Relaxed structures from a DFT study of interstitial H in amorphous InGaZnO4 (cooled at 3 K/ps)

They can include metastable forms and reference structures, such as a clean host or a free molecule. Learned potentials proposed many of the starting structures, and made any amorphous part.

A periodic cell (Ga24HIn24O96Zn24, charge -1), relaxed in HSE06:
169
Lattice="12.8569 0 0 0 12.8569 0 0 0 12.8569" pbc="T T T"
In 8.066 2.961 0.226
Ga 9.638 7.361 0.167
O 9.817 9.148 0.249
O 3.86 12.669 0.183
Ga 2.556 1.186 0.314
Zn 2.405 11.167 0.426
O 1.143 12.719 0.411
Zn 10.239 0.019 0.563
O 6.461 4.476 0.738
O 6.697 9.28 0.711
O 10.951 6.302 0.908
Zn 12.815 6.828 0.875
O 3.83 7.135 0.878
Ga 4.686 4.056 0.993
O 8.027 6.855 1.007
Zn 4.279 9.01 1.031
O 0.076 8.735 1.11
In 5.544 0.556 1.247
Zn 0.313 3.574 1.22
O 4.17 2.231 1.26
O 1.093 5.344 1.38
Zn 7.547 10.945 1.391
In 11.105 10.16 1.515
O 7.196 1.736 1.698
O 1.53 2.09 1.732
O 9.322 3.975 1.724
O 9.309 11.616 1.769
O 11.274 0.781 2.067
O 2.797 10.172 2.076
Ga 6.78 8.154 2.225
O 6.035 11.729 2.303
In 0.38 0.226 2.363
Zn 10.418 2.461 2.418
In 7.749 5.237 2.402
Ga 10.832 5.314 2.501
O 3.942 4.593 2.577
O 12.795 11.018 2.71
O 11.833 3.76 2.837
O 5.039 8.817 2.834
In 1.188 9.139 2.822
In 4.161 6.735 3.009
In 2.997 2.691 3.106
Ga 1.22 5.718 3.128
O 6.282 6.552 3.097
O 8.025 8.973 3.299
In 4.426 10.905 3.314
Ga 7.415 2.24 3.439
O 2.157 7.28 3.354
O 10.852 9.362 3.437
Zn 9.654 12.647 3.398
O 3.465 12.8 3.439
O 9.462 6.052 3.55
O 12.317 6.261 3.53
O 9.161 1.722 3.804
O 7.077 3.97 3.906
Zn 9.668 7.985 3.885
O 1.609 4.207 4.125
O 0.874 1.008 4.31
O 6.11 1.304 4.313
Ga 7.659 10.004 4.747
In 11.908 10.569 4.723
Zn 12.659 3.751 4.817
O 8.524 11.64 4.767
O 11.031 12.487 4.83
O 0.485 8.835 4.912
Zn 6.095 5.292 4.985
O 5.962 10.818 5.009
O 3.597 2.615 5.081
O 4.237 5.997 5.11
In 2.503 12.715 5.206
O 3.312 10.448 5.353
Ga 12.388 0.636 5.513
Zn 3.009 4.465 5.494
Zn 9.385 5.781 5.548
In 12.464 7.002 5.477
O 0.845 11.407 5.481
Ga 5.288 2.239 5.689
Zn 9.524 2.25 5.665
In 6.886 12.654 5.656
O 11.721 2.384 5.805
O 10.479 7.425 5.754
Ga 1.682 9.795 6.047
H 7.888 1.474 6.095
O 7.457 6.159 6.209
O 5.299 8.326 6.212
O 8.127 8.975 6.177
O 9.403 4.051 6.332
O 0.056 5.18 6.316
Ga 4.828 10.078 6.344
O 5.771 3.835 6.518
Zn 9.739 11.994 6.484
Ga 4.017 6.935 6.732
O 2.566 8.109 6.849
O 11.05 10.537 6.778
O 5.597 0.893 6.898
Ga 6.87 7.751 7.013
Zn 9.931 8.905 7.01
O 2.825 0.176 7.181
O 9.836 1.004 7.299
O 12.512 0.198 7.352
O 3.005 5.054 7.357
In 7.715 4.409 7.467
O 7.967 11.821 7.455
O 0.763 9.869 7.711
In 11.429 2.126 7.933
O 5.171 10.959 7.853
Zn 4.517 3.842 8.032
In 1.066 4.956 8.149
O 5.273 6.592 8.076
Ga 12.366 11.248 8.1
Zn 1.415 0.89 8.2
In 7.983 0.91 8.328
In 4.489 0.195 8.517
Ga 1.671 8.4 8.453
O 0.504 2.666 8.553
O 0.591 6.981 8.646
O 7.426 2.833 8.711
O 7.332 8.399 8.686
O 10.183 8.217 8.771
O 3.8 2.267 8.967
O 8.598 5.611 8.953
In 6.976 10.632 8.957
Ga 8.7 7.366 9.418
Zn 11.736 7.39 9.53
O 2.753 9.376 9.514
O 1.072 12.24 9.452
O 6.398 12.794 9.538
O 10.541 2.912 9.661
O 11.512 11.159 9.715
O 5.187 4.461 9.897
Ga 5.151 6.321 9.881
Ga 2.314 11.054 10.053
O 1.561 4.503 10.179
Zn 9.845 4.684 10.196
O 11.603 5.569 10.214
O 8.835 0.532 10.28
O 3.801 12.08 10.294
Zn 6.869 3.486 10.403
O 5.728 9.987 10.613
O 8.402 10.255 10.559
In 0.409 2.6 10.713
In 3.459 3.4 10.668
O 3.605 6.974 10.675
Zn 4.139 8.84 10.761
Ga 10.197 1.586 10.889
O 11.964 1.055 10.972
In 10.367 9.941 11.01
Ga 7.183 0.452 11.132
O 6.273 7.024 11.14
O 11.82 8.489 11.104
Ga 0.22 5.378 11.256
O 8.884 7.405 11.29
In 12.729 12.049 11.304
O 8.338 4.346 11.484
O 2.222 1.997 11.563
In 7.239 8.881 11.621
O 1.342 10.557 11.616
O 6.603 2.079 11.735
Ga 4.9 11.448 11.673
O 1.17 6.797 12.009
Zn 0.564 8.835 11.999
O 12.647 3.86 12.235
Zn 7.261 5.824 12.243
Ga 3.006 6.333 12.336
O 3.646 4.579 12.395
O 3.875 10.027 12.352
O 6.481 12.187 12.418
O 9.654 1.668 12.63
O 11.208 11.38 12.558

A periodic cell (Ga24HIn24O96Zn24, charge +1), relaxed in r2SCAN:
169
Lattice="12.8569 0 0 0 12.8569 0 0 0 12.8569" pbc="T T T"
O 3.882 12.677 0.103
Ga 2.567 1.184 0.246
In 8.082 2.992 0.249
Ga 9.601 7.388 0.171
O 9.744 9.184 0.244
O 1.155 12.694 0.338
Zn 2.403 11.147 0.357
Zn 10.228 0.003 0.544
O 6.46 4.505 0.72
O 6.608 9.295 0.701
O 10.922 6.326 0.893
Zn 12.779 6.852 0.887
O 3.801 7.163 0.923
Ga 4.681 4.075 0.999
O 7.974 6.88 1.021
Zn 4.338 9.024 1.004
In 5.578 0.585 1.149
O 0.06 8.769 1.087
O 4.186 2.236 1.202
Zn 0.358 3.604 1.191
O 1.15 5.388 1.33
Zn 7.532 10.962 1.322
In 11.094 10.171 1.502
O 7.204 1.752 1.725
O 1.543 2.086 1.666
O 9.346 4.003 1.731
O 9.282 11.636 1.769
O 11.282 0.781 2.029
O 2.811 10.222 2.045
Ga 6.771 8.139 2.209
In 0.401 0.25 2.317
Zn 10.473 2.478 2.308
O 6.059 11.783 2.277
In 7.741 5.238 2.42
Ga 10.839 5.328 2.49
O 3.978 4.573 2.62
O 12.819 11.05 2.709
O 11.873 3.782 2.807
O 5.036 8.81 2.843
In 1.211 9.154 2.789
In 4.152 6.732 3.02
In 3.051 2.577 3.089
Ga 1.247 5.709 3.102
O 6.286 6.553 3.19
O 8.067 8.984 3.199
In 4.433 10.961 3.233
O 3.519 0.087 3.393
O 2.153 7.286 3.413
O 10.821 9.417 3.436
Zn 9.643 12.698 3.37
Ga 7.452 2.223 3.457
O 12.344 6.312 3.464
O 9.474 6.072 3.555
O 9.223 1.78 3.773
O 7.073 3.949 3.932
Zn 9.695 7.996 3.86
O 1.647 4.174 4.077
O 0.918 1.103 4.271
O 6.386 1.261 4.584
Ga 7.743 10.106 4.565
In 11.908 10.628 4.694
Zn 12.716 3.745 4.779
O 8.471 11.779 4.77
O 11.033 12.549 4.796
O 0.499 8.949 4.885
O 5.96 10.726 4.891
Zn 6.121 5.339 4.979
O 3.739 2.564 5.077
O 4.19 5.978 5.201
In 2.564 12.849 5.187
O 3.301 10.543 5.32
Zn 3.039 4.399 5.436
In 12.534 7.064 5.428
Ga 12.458 0.615 5.488
Zn 9.764 2.46 5.451
O 0.834 11.584 5.516
Zn 9.494 5.839 5.55
O 10.536 7.49 5.747
Ga 5.43 2.316 5.762
O 11.785 2.39 5.785
In 6.735 12.444 5.874
O 8.277 9.131 6.043
Ga 1.663 9.925 6.024
O 0.002 5.201 6.248
O 7.516 6.229 6.183
O 9.493 4.119 6.332
O 5.396 8.357 6.34
Ga 4.815 10.088 6.267
Zn 9.741 12.095 6.419
O 5.864 3.945 6.535
Ga 4.075 7.096 6.678
Ga 7.137 7.913 6.823
O 2.587 8.185 6.758
O 11.059 10.625 6.762
O 9.556 1.207 7.032
Zn 10.047 8.974 7.001
O 5.892 1.087 7.096
O 2.856 0.35 7.181
O 12.366 0.24 7.373
O 2.64 4.26 7.364
In 7.805 4.475 7.477
O 8.05 11.866 7.508
H 2.616 3.314 7.609
O 5.337 11.194 7.584
O 0.767 9.912 7.684
In 11.286 2.108 7.884
Zn 4.715 4.07 8.125
O 4.714 6.212 8.149
Ga 12.344 11.268 8.122
Zn 1.314 0.881 8.157
In 0.71 4.914 8.209
In 7.916 0.979 8.382
Ga 1.693 8.423 8.384
O 0.389 2.652 8.546
O 0.562 7.038 8.512
In 4.501 0.362 8.559
O 7.302 8.382 8.591
O 7.455 2.934 8.764
O 10.178 8.298 8.784
O 3.898 2.405 8.935
O 8.688 5.669 8.937
In 6.978 10.664 8.947
Ga 8.687 7.421 9.414
O 2.848 9.399 9.38
O 1.033 12.221 9.373
Zn 11.739 7.409 9.479
O 10.467 2.888 9.637
O 6.38 12.791 9.595
O 11.509 11.125 9.739
O 11.732 5.47 9.955
Ga 5.007 6.327 9.98
Ga 2.305 11.046 9.957
O 5.237 4.488 10.086
O 1.54 4.509 10.176
Zn 9.87 4.688 10.17
O 3.777 12.095 10.221
O 8.864 0.501 10.266
Zn 6.894 3.498 10.48
O 5.68 9.999 10.531
O 8.374 10.252 10.532
In 0.376 2.611 10.71
In 3.434 3.451 10.679
O 3.503 7.011 10.79
Zn 4.083 8.845 10.783
Ga 10.194 1.583 10.909
O 11.953 1.047 10.974
In 10.345 9.91 11.005
O 6.247 7.063 11.093
O 11.746 8.376 11.14
Ga 7.242 0.415 11.17
Ga 0.204 5.39 11.244
O 8.839 7.413 11.289
In 12.741 12.044 11.312
O 2.215 1.974 11.489
O 8.387 4.384 11.497
O 1.347 10.508 11.523
In 7.19 8.915 11.617
Ga 4.888 11.472 11.613
O 6.641 2.039 11.78
O 1.095 6.825 12.006
Zn 0.519 8.829 11.956
O 12.579 3.894 12.231
Zn 7.248 5.854 12.204
O 3.878 10.046 12.333
Ga 2.9 6.328 12.449
O 6.517 12.118 12.41
O 3.567 4.586 12.45
O 9.651 1.67 12.649
O 11.202 11.369 12.551

A periodic cell (Ga24HIn24O96Zn24, charge +1), relaxed in HSE06:
169
Lattice="12.8569 0 0 0 12.8569 0 0 0 12.8569" pbc="T T T"
O 3.883 12.699 0.109
In 8.081 2.991 0.243
Ga 9.604 7.394 0.167
Ga 2.565 1.194 0.265
O 9.782 9.181 0.251
Zn 2.412 11.167 0.367
O 1.16 12.711 0.363
Zn 10.244 0.012 0.556
O 6.463 4.509 0.714
O 6.635 9.291 0.681
O 10.921 6.325 0.885
Zn 12.78 6.85 0.885
O 3.803 7.169 0.912
Ga 4.688 4.081 0.986
O 7.982 6.883 1.011
Zn 4.324 9.03 0.994
O 0.07 8.765 1.099
In 5.574 0.583 1.16
O 4.194 2.246 1.229
Zn 0.353 3.603 1.199
O 1.139 5.383 1.339
Zn 7.539 10.963 1.323
In 11.106 10.178 1.507
O 7.189 1.762 1.719
O 1.556 2.092 1.694
O 9.328 4.002 1.727
O 9.293 11.64 1.771
O 11.296 0.797 2.03
O 2.817 10.213 2.044
Ga 6.776 8.149 2.196
In 0.396 0.247 2.322
Zn 10.465 2.483 2.33
O 6.053 11.775 2.261
In 7.732 5.247 2.401
Ga 10.825 5.328 2.473
O 3.967 4.605 2.59
O 12.827 11.048 2.711
O 11.856 3.792 2.812
O 5.044 8.82 2.826
In 1.219 9.16 2.787
In 4.157 6.748 3.002
In 3.051 2.652 3.079
Ga 1.249 5.721 3.1
O 6.281 6.565 3.161
O 8.053 8.997 3.205
In 4.446 10.945 3.237
Ga 7.454 2.239 3.446
O 2.163 7.293 3.385
O 10.825 9.437 3.435
Zn 9.63 12.694 3.382
O 3.553 0.011 3.459
O 9.466 6.085 3.526
O 12.344 6.301 3.464
O 9.217 1.784 3.777
Zn 9.691 8.014 3.841
O 7.06 3.963 3.902
O 1.642 4.196 4.088
O 0.911 1.042 4.279
O 6.421 1.277 4.597
Ga 7.73 10.105 4.58
In 11.921 10.626 4.694
Zn 12.702 3.782 4.796
O 8.457 11.775 4.782
O 11.032 12.536 4.796
O 0.495 8.92 4.873
O 5.954 10.733 4.908
O 3.771 2.61 5.028
Zn 6.118 5.339 4.975
O 4.195 5.994 5.196
In 2.537 12.775 5.194
Zn 3.048 4.412 5.441
In 12.502 7.058 5.404
O 3.289 10.497 5.358
Ga 12.433 0.626 5.485
Zn 9.762 2.449 5.471
Zn 9.45 5.851 5.516
O 0.832 11.525 5.541
Ga 5.432 2.317 5.749
O 10.522 7.488 5.721
O 11.787 2.398 5.797
In 6.73 12.451 5.872
O 8.265 9.125 6.045
Ga 1.653 9.866 6.039
O 7.498 6.237 6.191
O 9.454 4.13 6.293
O 0.002 5.232 6.269
Ga 4.814 10.094 6.287
O 5.386 8.365 6.372
Zn 9.735 12.084 6.422
O 5.871 3.938 6.533
Ga 4.075 7.093 6.684
Ga 7.127 7.919 6.836
O 2.568 8.146 6.783
O 11.055 10.618 6.758
O 9.571 1.202 7.049
Zn 10.045 8.961 6.993
O 5.872 1.08 7.079
O 2.862 0.369 7.162
O 12.37 0.229 7.361
O 2.631 4.25 7.361
In 7.809 4.477 7.471
O 8.034 11.882 7.508
H 2.636 3.312 7.623
O 5.342 11.191 7.601
O 0.738 9.862 7.691
In 11.302 2.08 7.898
Zn 1.315 0.863 8.148
Zn 4.731 4.061 8.129
Ga 12.342 11.246 8.116
In 0.729 4.912 8.213
O 4.711 6.207 8.152
In 7.92 0.983 8.382
Ga 1.69 8.405 8.409
In 4.499 0.367 8.548
O 0.385 2.641 8.563
O 0.602 7.003 8.604
O 7.315 8.392 8.594
O 7.447 2.93 8.739
O 10.182 8.244 8.754
O 3.893 2.405 8.939
O 8.663 5.657 8.946
In 6.982 10.681 8.954
Ga 8.688 7.412 9.411
O 2.83 9.409 9.389
O 1.028 12.201 9.362
Zn 11.739 7.395 9.496
O 10.458 2.866 9.623
O 6.377 12.808 9.585
O 11.497 11.132 9.733
O 11.726 5.461 9.982
Ga 5.013 6.319 9.978
Ga 2.306 11.053 9.974
O 5.23 4.483 10.087
O 1.544 4.491 10.171
Zn 9.871 4.675 10.163
O 3.78 12.101 10.213
O 8.853 0.508 10.262
Zn 6.905 3.504 10.463
O 5.693 10.012 10.531
O 8.384 10.238 10.526
In 0.389 2.598 10.718
In 3.432 3.448 10.676
O 3.527 7.023 10.794
Zn 4.088 8.865 10.77
Ga 10.194 1.575 10.905
O 11.957 1.045 10.976
In 10.347 9.924 11.02
O 6.266 7.06 11.068
O 11.757 8.415 11.121
Ga 7.23 0.436 11.16
Ga 0.218 5.376 11.239
O 8.848 7.429 11.286
In 12.727 12.038 11.294
O 2.222 1.988 11.508
O 8.388 4.379 11.499
O 1.342 10.531 11.536
In 7.188 8.911 11.597
Ga 4.889 11.487 11.608
O 6.651 2.057 11.769
O 1.101 6.811 12.008
Zn 0.515 8.838 11.971
O 12.604 3.88 12.226
Zn 7.26 5.857 12.198
O 3.884 10.066 12.324
O 3.578 4.592 12.437
Ga 2.911 6.333 12.437
O 6.502 12.146 12.397
O 9.64 1.663 12.637
O 11.213 11.373 12.554

A periodic cell (Ga24HIn24O96Zn24, charge +1), relaxed in r2SCAN:
169
Lattice="12.8569 0 0 0 12.8569 0 0 0 12.8569" pbc="T T T"
O 3.904 12.653 0.084
In 8.104 2.97 0.237
Ga 9.648 7.387 0.17
O 9.78 9.184 0.248
Ga 2.59 1.177 0.254
Zn 2.434 11.132 0.345
O 1.178 12.679 0.322
Zn 10.228 12.852 0.537
O 6.659 9.279 0.696
O 6.476 4.469 0.751
O 10.97 6.338 0.919
Zn 12.84 6.841 0.876
O 3.855 7.127 0.881
Ga 4.689 4.05 1.007
O 8.034 6.861 1.037
Zn 4.381 8.986 0.966
In 5.615 0.579 1.096
O 0.111 8.766 1.083
O 4.196 2.204 1.218
Zn 0.384 3.575 1.197
Zn 7.572 10.934 1.326
O 1.149 5.359 1.356
In 11.14 10.159 1.492
O 7.24 1.725 1.708
O 1.568 2.051 1.701
O 9.366 3.975 1.722
O 9.311 11.617 1.765
O 11.276 0.771 2.014
O 2.843 10.215 2.039
Ga 6.823 8.116 2.2
In 0.376 0.232 2.27
Zn 10.473 2.454 2.336
O 6.112 11.8 2.258
In 7.775 5.207 2.43
Ga 10.873 5.308 2.491
O 3.979 4.538 2.622
O 11.886 3.746 2.802
O 5.074 8.795 2.805
In 1.246 9.139 2.801
O 0.01 11.035 2.756
In 4.191 6.721 3.013
In 3.067 2.565 3.14
Ga 1.282 5.692 3.118
O 6.323 6.533 3.15
In 4.51 10.924 3.18
O 8.073 8.956 3.261
O 3.563 0.03 3.431
Ga 7.456 2.199 3.44
O 2.186 7.275 3.377
O 10.863 9.377 3.409
Zn 9.584 12.636 3.394
O 12.364 6.232 3.52
O 9.501 6.034 3.565
O 9.215 1.737 3.786
Zn 9.718 7.967 3.823
O 7.092 3.919 3.953
O 1.677 4.152 4.108
O 0.866 0.963 4.271
O 6.381 1.244 4.568
Ga 7.683 9.994 4.683
In 11.897 10.58 4.72
Zn 12.7 3.811 4.76
O 8.433 11.688 4.795
O 11.003 12.504 4.785
O 0.479 8.868 4.875
O 5.899 10.699 4.901
Zn 6.153 5.356 4.978
In 2.392 12.522 5.034
O 4.274 5.996 5.117
O 3.733 2.591 5.171
Zn 9.69 2.506 5.447
O 3.212 10.453 5.394
Ga 12.347 0.674 5.471
Zn 3.068 4.458 5.46
In 12.487 7.024 5.459
Zn 9.434 5.863 5.58
Ga 5.478 2.336 5.739
O 11.739 2.445 5.725
O 10.497 7.509 5.742
O 0.771 11.416 5.708
In 6.7 12.416 5.864
Ga 1.623 9.706 6.115
O 7.51 6.223 6.205
O 8.087 9.063 6.208
O 0.062 5.188 6.28
O 5.247 8.313 6.318
Ga 4.77 10.044 6.294
O 9.48 4.133 6.386
Zn 9.727 12.088 6.417
H 3.099 1.482 6.607
O 5.864 3.937 6.555
Ga 3.991 6.872 6.77
O 2.5 8.02 6.83
O 11.014 10.6 6.768
O 2.819 0.604 6.948
O 9.572 1.219 7.012
Ga 6.885 7.785 7.018
Zn 9.922 8.966 7.007
O 5.865 1.078 7.08
O 12.338 0.293 7.341
O 3.018 5.057 7.337
In 7.759 4.497 7.519
O 8.034 11.875 7.499
O 5.293 11.215 7.579
In 11.28 2.23 7.838
O 0.668 9.729 7.751
Zn 1.249 0.934 8.143
Zn 4.586 3.977 8.052
In 1.055 4.92 8.12
O 5.289 6.489 8.095
Ga 12.362 11.239 8.072
In 7.955 0.978 8.369
O 0.435 2.72 8.475
Ga 1.679 8.318 8.49
In 4.578 0.349 8.605
O 0.604 6.913 8.746
O 7.317 8.417 8.708
O 7.474 2.911 8.776
O 10.197 8.309 8.79
O 3.821 2.331 8.901
In 7.014 10.648 8.936
O 8.658 5.667 8.978
O 1.11 12.171 9.198
O 2.887 9.379 9.343
Ga 8.729 7.417 9.429
Zn 11.722 7.394 9.526
O 10.512 2.919 9.643
O 6.425 12.779 9.595
O 11.541 11.175 9.714
Ga 5.151 6.325 9.917
Ga 2.335 11.016 9.915
O 5.201 4.456 9.962
O 8.906 0.492 10.242
O 1.565 4.495 10.174
Zn 9.839 4.699 10.246
O 11.58 5.569 10.218
O 3.792 12.085 10.204
Zn 6.854 3.473 10.474
O 5.708 9.999 10.521
O 8.4 10.31 10.566
In 0.401 2.643 10.671
In 3.448 3.426 10.667
O 3.567 6.964 10.661
Zn 4.137 8.812 10.735
O 12.014 1.045 10.9
Ga 10.245 1.571 10.871
In 10.375 9.947 10.992
O 11.798 8.456 11.135
Ga 7.299 0.389 11.166
Ga 0.215 5.406 11.245
O 6.232 7.051 11.195
O 8.866 7.421 11.301
In 12.77 12.044 11.278
O 2.231 1.958 11.489
O 8.332 4.367 11.502
O 1.379 10.531 11.48
In 7.231 8.909 11.601
Ga 4.91 11.447 11.603
O 6.644 2.001 11.778
O 1.17 6.821 12.003
Zn 0.573 8.831 11.961
O 12.653 3.875 12.234
Zn 7.25 5.844 12.267
O 3.892 10.01 12.304
O 3.627 4.572 12.422
Ga 2.994 6.329 12.355
O 6.542 12.098 12.392
O 9.673 1.651 12.604
O 11.247 11.383 12.552

A periodic cell (Ga24HIn24O96Zn24, charge +1), relaxed in HSE06:
169
Lattice="12.8569 0 0 0 12.8569 0 0 0 12.8569" pbc="T T T"
O 3.91 12.677 0.097
In 8.098 2.97 0.232
Ga 9.646 7.387 0.166
O 9.822 9.175 0.246
Ga 2.594 1.191 0.276
Zn 2.444 11.157 0.364
O 1.191 12.703 0.355
Zn 10.25 0.006 0.552
O 6.479 4.475 0.739
O 6.689 9.278 0.681
O 10.964 6.332 0.911
Zn 12.832 6.839 0.866
O 3.848 7.129 0.878
Ga 4.7 4.059 0.99
O 8.037 6.864 1.025
Zn 4.347 8.988 0.965
In 5.605 0.571 1.131
O 0.113 8.76 1.091
O 4.201 2.219 1.246
Zn 0.369 3.582 1.2
Zn 7.582 10.937 1.327
O 1.132 5.359 1.367
In 11.148 10.164 1.494
O 7.219 1.738 1.707
O 1.577 2.071 1.721
O 9.344 3.974 1.72
O 9.326 11.622 1.769
O 11.299 0.796 2.01
O 2.845 10.194 2.038
Ga 6.825 8.126 2.187
In 0.378 0.233 2.279
O 6.112 11.784 2.252
Zn 10.465 2.463 2.351
In 7.763 5.218 2.412
Ga 10.858 5.314 2.483
O 3.975 4.578 2.59
O 0.011 11.031 2.746
O 11.867 3.763 2.812
O 5.079 8.804 2.792
In 1.244 9.144 2.797
In 4.19 6.739 3.004
In 3.051 2.673 3.114
Ga 1.27 5.716 3.117
O 6.314 6.545 3.121
In 4.525 10.9 3.187
O 8.058 8.966 3.264
Ga 7.46 2.218 3.434
O 2.188 7.288 3.357
O 10.864 9.392 3.405
Zn 9.573 12.634 3.407
O 9.488 6.048 3.539
O 12.356 6.235 3.523
O 3.599 12.788 3.473
O 9.212 1.743 3.79
Zn 9.71 7.984 3.814
O 7.071 3.936 3.917
O 1.669 4.185 4.113
O 0.866 0.926 4.269
O 6.419 1.26 4.585
Ga 7.67 9.998 4.689
In 11.904 10.577 4.711
Zn 12.69 3.825 4.776
O 8.42 11.688 4.806
O 11.004 12.493 4.786
O 0.479 8.851 4.874
O 5.897 10.702 4.925
Zn 6.144 5.354 4.972
In 2.392 12.496 5.035
O 3.737 2.606 5.116
O 4.27 6.013 5.113
In 12.465 7.022 5.446
O 3.206 10.441 5.45
Ga 12.352 0.656 5.469
Zn 9.71 2.477 5.471
Zn 3.074 4.468 5.462
Zn 9.399 5.865 5.547
Ga 5.461 2.326 5.726
O 11.76 2.429 5.75
O 10.489 7.497 5.719
O 0.768 11.393 5.686
In 6.696 12.422 5.866
Ga 1.615 9.691 6.119
O 7.489 6.222 6.209
O 8.093 9.056 6.195
O 9.435 4.134 6.335
O 0.057 5.209 6.293
O 5.248 8.319 6.339
Ga 4.77 10.048 6.322
Zn 9.721 12.068 6.416
O 5.856 3.922 6.546
H 3.089 1.473 6.594
Ga 3.992 6.879 6.771
O 11.014 10.587 6.76
O 2.805 0.603 6.93
O 2.5 8.015 6.853
O 9.599 1.202 7.035
Ga 6.892 7.795 7.008
Zn 9.928 8.946 6.998
O 5.815 1.054 7.054
O 12.357 0.263 7.337
O 3.005 5.037 7.333
In 7.757 4.485 7.501
O 8.021 11.885 7.501
O 5.304 11.198 7.613
O 0.663 9.729 7.751
In 11.314 2.172 7.861
Zn 1.264 0.912 8.149
Zn 4.587 3.977 8.054
In 1.059 4.93 8.12
O 5.257 6.477 8.102
Ga 12.347 11.22 8.07
In 7.984 0.968 8.384
O 0.438 2.695 8.501
Ga 1.672 8.324 8.498
In 4.597 0.353 8.62
O 7.458 2.892 8.738
O 7.321 8.417 8.695
O 0.62 6.907 8.769
O 10.189 8.248 8.759
O 3.834 2.32 8.916
In 7.016 10.65 8.944
O 8.627 5.647 8.978
O 1.109 12.172 9.233
Ga 8.716 7.401 9.424
O 2.852 9.386 9.376
Zn 11.72 7.382 9.53
O 10.497 2.89 9.623
O 6.439 12.791 9.592
O 11.525 11.183 9.709
Ga 5.147 6.318 9.92
O 5.198 4.452 9.965
Ga 2.338 11.03 9.95
O 1.569 4.482 10.159
Zn 9.844 4.685 10.223
O 11.583 5.562 10.229
O 3.809 12.086 10.206
O 8.906 0.495 10.256
Zn 6.875 3.476 10.446
O 5.723 10.007 10.531
O 8.411 10.281 10.553
In 0.426 2.624 10.684
In 3.452 3.426 10.664
O 3.588 6.977 10.682
Zn 4.141 8.832 10.729
O 12.018 1.05 10.918
Ga 10.248 1.572 10.881
In 10.377 9.955 11.005
O 11.819 8.498 11.096
Ga 7.292 0.411 11.169
Ga 0.228 5.392 11.232
O 6.258 7.045 11.166
O 8.876 7.429 11.295
In 12.755 12.04 11.264
O 2.248 1.973 11.509
O 8.341 4.356 11.498
O 1.372 10.558 11.509
In 7.232 8.901 11.59
Ga 4.921 11.456 11.612
O 6.657 2.025 11.762
O 1.169 6.806 12.002
Zn 0.569 8.843 11.975
O 12.676 3.865 12.222
Zn 7.268 5.842 12.252
O 3.899 10.031 12.303
O 3.633 4.575 12.411
Ga 2.995 6.329 12.354
O 6.532 12.128 12.392
O 9.662 1.65 12.604
O 11.254 11.386 12.552
